Relaxed crystal structures

GeSe2 (P21/c), relaxed in r2SCAN+rVV10:
{"group": "P2_1/c", "cell": {"a": 7.035, "b": 16.937, "c": 11.844, "beta": 90.84}, "sites": [["Ge", "4e", 0.1708, 0.1492, 0.2772], ["Ge", "4e", 0.1592, 0.5005, 0.2994], ["Ge", "4e", 0.342, 0.1537, 0.7216], ["Ge", "4e", 0.326, 0.6903, 0.2269], ["Se", "4e", 0.0824, 0.6605, 0.0948], ["Se", "4e", 0.1585, 0.2449, 0.1334], ["Se", "4e", 0.174, 0.0223, 0.1927], ["Se", "4e", 0.2296, 0.116, 0.9019], ["Se", "4e", 0.2774, 0.0358, 0.6195], ["Se", "4e", 0.326, 0.6775, 0.791], ["Se", "4e", 0.3278, 0.6071, 0.3863], ["Se", "4e", 0.4259, 0.1705, 0.4034]]}
